Relaxed structures from a DFT study of an adlayer of SiH3 on Co/Si-terminated CoSi(100)

They can include metastable forms and reference structures, such as a clean host or a free molecule. Learned potentials proposed many of the starting structures, and made any amorphous part.

A slab (Co48H36Si60), relaxed in rev-vdW-DF2 with the first 48 atoms held:
144
Lattice="12.4992 0 0 -3.1248 9.3744 0 0 0 25" pbc="T T F"
Co 0 2.219 6
Co 6.25 2.219 6
Co 3.125 5.344 6
Co 9.374 5.344 6
Co 0 8.469 6
Co 6.25 8.469 6
Si 0.983 0 6.055
Si 7.232 0 6.055
Si 4.107 3.125 6.055
Si 10.357 3.125 6.055
Si 0.983 6.25 6.055
Si 7.232 6.25 6.055
Si 4.687 0.58 6.874
Si 10.937 0.58 6.874
Co 2.468 1.562 6.929
Co 8.718 1.562 6.929
Si 1.562 3.704 6.874
Si 7.812 3.704 6.874
Co -0.657 4.687 6.929
Co 5.593 4.687 6.929
Si -1.562 6.829 6.874
Si 4.687 6.829 6.874
Co 2.468 7.812 6.929
Co 8.718 7.812 6.929
Co 4.687 2.468 8.21
Co 10.937 2.468 8.21
Co 1.562 5.593 8.21
Co 7.812 5.593 8.21
Co -1.562 8.718 8.21
Co 4.687 8.718 8.21
Si 0.58 1.562 8.264
Si 6.829 1.562 8.264
Si 3.704 4.687 8.264
Si 9.954 4.687 8.264
Si 0.58 7.812 8.264
Si 6.829 7.812 8.264
Co 5.344 0 9.139
Co 11.594 0 9.139
Si 3.125 0.983 9.084
Si 9.374 0.983 9.084
Co 2.219 3.125 9.139
Co 8.469 3.125 9.139
Si 0 4.107 9.084
Si 6.25 4.107 9.084
Co -0.906 6.25 9.139
Co 5.344 6.25 9.139
Si 3.125 7.232 9.084
Si 9.374 7.232 9.084
Si 0.99 0.003 10.472
Si 7.241 0.003 10.471
Co -0.008 2.203 10.454
Co 6.242 2.202 10.455
Si 4.116 3.128 10.472
Si 10.365 3.128 10.472
Co 3.117 5.327 10.455
Co 9.367 5.327 10.455
Si 0.991 6.253 10.472
Si 7.241 6.253 10.471
Co -0.008 8.452 10.454
Co 6.242 8.452 10.454
Si 4.688 0.598 11.278
Si 10.938 0.597 11.279
Co 2.501 1.569 11.329
Co 8.75 1.569 11.33
Si 1.564 3.723 11.278
Si 7.813 3.722 11.278
Co -0.624 4.694 11.33
Co 5.626 4.694 11.329
Si -1.561 6.848 11.278
Si 4.688 6.847 11.278
Co 2.501 7.818 11.329
Co 8.75 7.818 11.33
Si 0.594 1.534 12.679
Si 6.843 1.532 12.679
Si 3.719 4.658 12.681
Si 9.968 4.658 12.68
Si 0.594 7.783 12.679
Si 6.843 7.782 12.68
Co 4.695 2.475 12.782
Co 10.945 2.474 12.78
Co 1.57 5.598 12.78
Co 7.82 5.599 12.781
Co -1.555 8.724 12.781
Co 4.695 8.723 12.781
Si 3.102 0.92 13.442
Si 9.351 0.919 13.442
Si -0.021 4.043 13.441
Si 6.228 4.044 13.442
Si 3.103 7.169 13.442
Si 9.352 7.168 13.441
Co 5.232 0.002 13.601
Co 11.481 0.002 13.601
Co 2.108 3.126 13.602
Co 8.357 3.126 13.603
Co -1.017 6.252 13.601
Co 5.233 6.251 13.601
H 5.979 0.401 14.886
H 12.229 0.402 14.887
Si 5.055 1.884 14.931
Si 11.305 1.884 14.931
H 2.852 3.525 14.889
H 9.103 3.523 14.89
Si 1.932 5.01 14.931
Si 8.182 5.007 14.931
H -0.272 6.651 14.888
H 5.979 6.65 14.887
Si -1.193 8.136 14.93
Si 5.056 8.133 14.931
H 3.024 0.947 15.062
H 9.273 0.947 15.063
H -0.099 4.074 15.06
H 6.151 4.075 15.064
H 3.024 7.198 15.061
H 9.273 7.199 15.063
Si 1.709 1.913 15.477
Si 7.958 1.911 15.477
Si -1.415 5.039 15.475
Si 4.836 5.037 15.476
Si 1.71 8.164 15.476
Si 7.96 8.164 15.477
H 0.085 2.439 15.705
H 6.335 2.437 15.704
H 3.212 5.564 15.705
H 9.463 5.564 15.704
H 0.087 8.689 15.705
H 6.335 8.689 15.705
H 1.203 0.546 15.873
H 7.452 0.544 15.874
H 4.329 3.67 15.873
H 10.581 3.67 15.871
H 1.205 6.796 15.873
H 7.454 6.798 15.877
H 4.362 1.58 16.224
H 10.61 1.58 16.224
H 1.238 4.704 16.225
H 7.49 4.706 16.226
H -1.886 7.83 16.224
H 4.362 7.828 16.224
H 2.191 2.459 16.79
H 8.438 2.459 16.79
H -0.931 5.587 16.786
H 5.317 5.584 16.788
H 2.195 8.714 16.786
H 8.443 8.712 16.788
